Relaxed structures from a DFT study of Al(dmap)I2 adsorbed on Al/Ni-terminated NiAl(110)

They can include metastable forms and reference structures, such as a clean host or a free molecule. Learned potentials proposed many of the starting structures, and made any amorphous part.

A slab (Al57C5H12I2NNi56O), relaxed in rev-vdW-DF2 with the first 56 atoms held:
134
Lattice="14.112 0 0 -4.704 11.6418 0 0 0 25" pbc="T T F"
Ni 0 0 6
Ni 7.056 0 6
Al 4.704 0.832 6
Al 11.76 0.832 6
Ni 2.352 1.663 6
Ni 9.408 1.663 6
Al 0 2.495 6
Al 7.056 2.495 6
Ni 4.704 3.326 6
Ni 11.76 3.326 6
Al 2.352 4.158 6
Al 9.408 4.158 6
Ni 0 4.989 6
Ni 7.056 4.989 6
Al -2.352 5.821 6
Al 4.704 5.821 6
Ni 2.352 6.652 6
Ni 9.408 6.652 6
Al 0 7.484 6
Al 7.056 7.484 6
Ni -2.352 8.316 6
Ni 4.704 8.316 6
Al 2.352 9.147 6
Al 9.408 9.147 6
Ni 0 9.979 6
Ni 7.056 9.979 6
Al -2.352 10.81 6
Al 4.704 10.81 6
Ni 3.528 0 8.037
Ni 10.584 0 8.037
Al 1.176 0.832 8.037
Al 8.232 0.832 8.037
Ni 5.88 1.663 8.037
Ni 12.936 1.663 8.037
Al 3.528 2.495 8.037
Al 10.584 2.495 8.037
Ni 1.176 3.326 8.037
Ni 8.232 3.326 8.037
Al -1.176 4.158 8.037
Al 5.88 4.158 8.037
Ni 3.528 4.989 8.037
Ni 10.584 4.989 8.037
Al 1.176 5.821 8.037
Al 8.232 5.821 8.037
Ni -1.176 6.652 8.037
Ni 5.88 6.652 8.037
Al 3.528 7.484 8.037
Al 10.584 7.484 8.037
Ni 1.176 8.316 8.037
Ni 8.232 8.316 8.037
Al -1.176 9.147 8.037
Al 5.88 9.147 8.037
Ni -3.528 9.979 8.037
Ni 3.528 9.979 8.037
Al 1.176 10.81 8.037
Al 8.232 10.81 8.037
Ni 0.006 0.009 10.035
Ni 7.04 0.004 10.043
Al -0.001 2.5 10.049
Al 2.351 4.152 10.041
Ni -0.003 5 10.022
Ni 2.343 6.651 10.028
Ni -2.34 8.334 10.034
Ni 4.699 8.306 10.043
Ni -0.007 9.985 10.048
Al 4.69 0.827 10.06
Al 11.77 0.827 10.052
Ni 2.371 1.679 10.056
Ni 9.401 1.677 10.06
Al 7.051 2.493 10.067
Ni 4.702 3.305 10.148
Ni 11.749 3.348 10.062
Al 9.395 4.163 10.088
Ni 7.039 4.954 10.131
Al -2.349 5.836 10.079
Al 4.695 5.811 10.06
Ni 9.414 6.646 10.071
Al 0.001 7.494 10.067
Al 7.053 7.493 10.051
Al 2.343 9.143 10.062
Al 9.419 9.156 10.062
Ni 7.066 9.979 10.051
Al -2.347 10.821 10.074
Al 4.707 10.797 10.059
Ni 3.541 0.027 12.011
Ni 5.882 1.611 11.998
Ni 12.966 1.668 11.98
Ni 1.19 3.34 11.952
Ni 3.462 4.979 11.956
Ni 10.626 4.999 12.022
Ni -1.153 6.688 11.996
Ni 5.849 6.684 11.97
Ni 1.175 8.324 12
Ni 8.241 8.351 11.983
Ni 3.518 9.929 11.981
Ni -3.519 9.993 12
Ni 5.909 11.609 11.978
Al 8.275 0.732 12.112
Al 1.189 0.833 12.138
Al 10.644 2.418 12.112
Ni 8.188 3.234 12.082
Al 8.173 5.916 12.127
Al -1.139 4.17 12.161
Al 1.158 5.834 12.18
Al 3.51 7.462 12.196
Al 10.604 7.527 12.16
Al 5.88 9.143 12.195
Al -1.172 9.169 12.206
Al 1.181 10.798 12.209
Al 8.253 10.825 12.199
Al 5.781 4.237 12.325
Al 3.505 2.49 12.539
Al 6.896 2.302 14.002
O 5.864 3.789 14.247
I 9.385 4.423 14.3
H 1.232 3.404 14.513
H 3.128 4.8 14.543
H 1.411 1.658 14.831
N 3.233 2.749 14.832
H 5.19 5.555 15.015
C 1.778 2.656 15.107
H 3.509 0.705 15.249
C 3.637 4.122 15.252
C 5.136 4.484 15.287
H 4.966 1.683 15.489
C 3.879 1.675 15.611
I 7.804 1.044 16.028
H 1.588 2.823 16.183
H 3.223 4.32 16.26
C 5.799 4.305 16.643
H 6.855 4.609 16.591
H 3.65 1.78 16.688
H 5.757 3.27 17.007
H 5.296 4.952 17.376
